Relaxed structures from a DFT study of a regular Al-O bond near the interface of amorphous Al2O3 on amorphous SiO2

They can include metastable forms and reference structures, such as a clean host or a free molecule. Learned potentials proposed many of the starting structures, and made any amorphous part.

A reaction's end (Al52H2O148Si35), relaxed in HSE06:
237
Lattice="11 0 0 0 11 0 0 0 24.3453" pbc="T T T"
Al 2.374 8.439 0.023
Al 5.372 1.014 0.112
Al 2.512 2.92 0.128
O 2.89 6.355 0.179
Si 7.129 7.411 0.251
O 4.176 8.738 0.329
O 1.052 1.973 0.366
Si 8.901 5.151 0.406
O 4.075 2.151 0.493
Al 6.009 4.81 0.583
O 2.354 10.314 0.581
Al 0.853 0.241 0.765
Al 10.525 2.814 0.861
O 7.661 4.354 1.147
O 9.474 1.531 1.218
O 6.071 6.537 1.174
Al 9.855 7.763 1.204
O 8.099 8.301 1.242
O 9.57 6.038 1.624
Al 3.823 10.055 1.572
O 5.155 0.207 1.72
O 1.884 8.014 1.678
O 2.664 3.704 1.753
Al 2.408 6.336 1.913
O 5.455 4.08 2.064
Al 4.184 2.93 2.17
O 10.939 3.552 2.408
O 0.614 10.883 2.516
Al 8.531 1.26 2.6
O 10.536 8.527 2.567
Al 7.433 9.09 2.829
O 7.51 10.833 2.784
O 1.214 5.544 2.92
Al 5.46 6.775 2.911
O 5.834 8.454 2.944
Al 1.266 9.211 2.85
Al 7.152 4.099 2.992
Al 10.336 5.154 2.975
O 7.106 2.265 3.103
O 3.069 9.923 3.143
Al 1.551 3.699 3.174
O 3.713 6.437 3.16
Al 5.945 0.861 3.257
O 4.425 1.986 3.631
O 8.78 4.383 3.689
Al 0.342 0.897 3.943
O 1.682 2.013 3.874
O 6.382 5.591 3.906
O 9.61 1.344 4.005
O 8.423 8.38 4.072
O 10.188 6.26 4.312
Al 10.223 7.989 4.306
O 2.784 4.082 4.43
O 0.982 8.57 4.485
Al 3.862 10.331 4.651
O 5.559 10.839 4.678
Al 3.068 5.767 4.752
Al 3.16 2.354 4.995
Al 9.158 5.172 5.343
Al 9.435 2.326 5.47
O 10.928 3.208 5.491
O 3.549 8.809 5.506
O 0.272 10.908 5.474
O 2.996 0.555 5.601
Al 6.249 5.912 5.729
O 4.426 5.741 5.82
Al 7.933 8.182 5.781
Al 1.883 8.349 5.936
O 8.027 6.357 6.014
O 8.424 3.627 6.089
O 2.02 6.603 6.072
O 6.141 7.714 6.053
O 7.997 9.999 6.118
O 9.883 8.326 6.164
Al 6.516 10.986 6.242
Al 9.722 10.393 6.449
Al 1.614 0.163 6.611
O 6.616 1.624 6.626
O 3.528 2.968 6.706
O 10.373 5.456 6.683
Al 4.723 8.459 6.734
O 9.496 1.191 6.795
O 6.104 4.541 6.948
Al 10.985 3.888 7.076
Al 7.136 3.142 7.173
O 5.561 9.926 7.217
Al 4.364 4.53 7.26
O 1.744 9.515 7.336
Al 9.917 6.864 7.617
O 1.548 4.223 7.734
O 1.295 1.44 7.76
Al 1.892 5.931 7.756
O 10.179 10.428 8.184
Al 2.533 2.82 8.309
O 3.564 5.829 8.303
Al 10.523 1.276 8.357
O 10.155 3.078 8.447
O 3.992 8.523 8.361
O 0.565 6.923 8.462
O 8.854 8.042 8.505
O 8.886 5.641 8.751
Al 5.73 9.271 8.898
O 7.367 3.375 8.952
O 4.213 3.612 9.038
Al 2.531 9.32 8.98
Al 8.986 9.635 9.191
O 7.321 10.177 9.162
Al 8.97 4.001 9.388
Al 7.869 6.893 9.39
O 6.283 7.667 9.507
H 5.822 1.72 9.579
Al 5.83 3.459 9.905
O 5.02 10.48 9.878
O 1.967 2.675 10.017
O 2.432 10.791 9.99
Al 3.781 5.308 10.084
Al 6.607 0.418 10.238
O 10.786 1.003 10.196
Al 0.8 6.829 10.248
O 1.863 5.388 10.261
O 2.009 8.171 10.309
O 5.641 5.175 10.415
O 8.153 1.115 10.781
Al 1.535 1.181 10.842
O 9.478 9.847 10.824
O 9.393 4.05 11.046
O 7.868 6.69 11.126
O 4.082 6.842 11.101
O 10.396 7.249 11.123
Si 9.541 0.405 11.168
Al 5.936 6.84 11.175
Al 3.925 10.696 11.194
Al 1.625 3.899 11.377
O 5.771 2.857 11.65
H 5.583 1.876 11.677
Si 2.992 7.907 11.661
O 5.68 0.391 11.907
O 3.335 4.103 11.942
O 2.98 0.883 12.129
Si 9.142 7.103 12.11
O 3.655 9.257 12.094
O 0.882 2.309 12.221
Si 9.087 4.354 12.589
O 0.822 4.888 12.604
O 9.978 0.685 12.692
O 2.007 7.236 12.723
O 6.077 7.768 12.669
O 7.497 4.276 12.913
O 9.392 5.848 13.078
O 8.624 8.293 13.073
Si 6.336 3.263 13.177
Si 10.699 1.995 13.321
Si 6.042 0.378 13.512
O 9.728 3.237 13.529
Si 3.567 4.008 13.556
Si 1.498 5.943 13.586
Si 7.11 8.465 13.674
Si 3.159 1.008 13.764
O 6.736 1.826 13.814
O 5.147 4.039 13.919
O 6.901 10.09 13.855
O 3.035 2.575 14.126
O 4.593 0.414 14.212
O 2.799 5.228 14.285
O 2.08 0.1 14.525
O 0.503 6.538 14.688
O 0.082 1.639 14.837
O 7.003 7.861 15.171
Si 1.003 0.595 15.627
Si 10.89 6.573 16.162
O 0.199 10.363 16.231
O 9.734 5.463 16.41
O 10.243 8.019 16.494
O 1.762 1.352 16.806
Si 6.819 7.915 16.769
O 1.107 6.309 17.174
O 5.338 7.397 17.166
O 7.075 9.479 17.242
Si 10.628 9.34 17.333
O 7.713 6.761 17.469
O 8.121 1.224 17.586
O 1.702 3.793 17.647
Si 8.763 5.566 17.71
O 8.121 4.06 17.918
O 3.168 8.409 17.929
Si 1.835 2.268 18.105
O 9.398 10.006 18.116
Si 7.924 10.629 18.06
Si 1.825 5.304 18.186
O 3.376 5.771 18.213
Si 4.184 7.185 18.247
O 0.664 8.962 18.498
Si 7.962 2.565 18.558
O 3.27 2.026 18.814
O 9.659 6.126 18.948
Si 2.166 9.028 19.025
O 0.72 1.789 19.199
O 6.481 2.322 19.202
O 2.54 10.553 19.298
O 7.211 10.795 19.513
O 1.054 5.331 19.62
O 9.017 2.492 19.807
O 4.717 7.287 19.794
Si 3.282 0.835 19.909
Si 6.285 0.986 20.12
O 4.782 0.446 20.211
Si 10.617 5.812 20.219
O 2.353 8.131 20.358
Si 0.774 1.463 20.801
O 9.705 4.76 21.026
Si 3.694 7.527 21.036
O 2.362 1.321 21.175
Si 9.539 3.195 21.184
O 10.987 0.153 21.29
O 10.943 6.904 21.33
O 6.608 1.355 21.627
O 0.02 2.658 21.569
O 3.412 6.202 21.904
O 4.339 8.63 22.024
O 9.903 9.031 22.117
O 8.501 2.916 22.384
Si 10.108 10.566 22.532
Si 10.985 7.91 22.581
O 8.694 0.315 22.701
Si 7.697 1.57 22.778
O 1.497 8.373 22.91
O 2.509 4.081 23.238
Si 3.448 5.376 23.292
Si 5.065 9.158 23.332
O 5.146 10.728 23.359
O 6.469 8.367 23.519
O 4.973 4.913 23.601
O 7.995 6.222 23.878
O 10.458 7.375 24.012
O 10.821 10.549 23.96
O 6.877 1.777 24.148
O 9.997 4.157 24.221
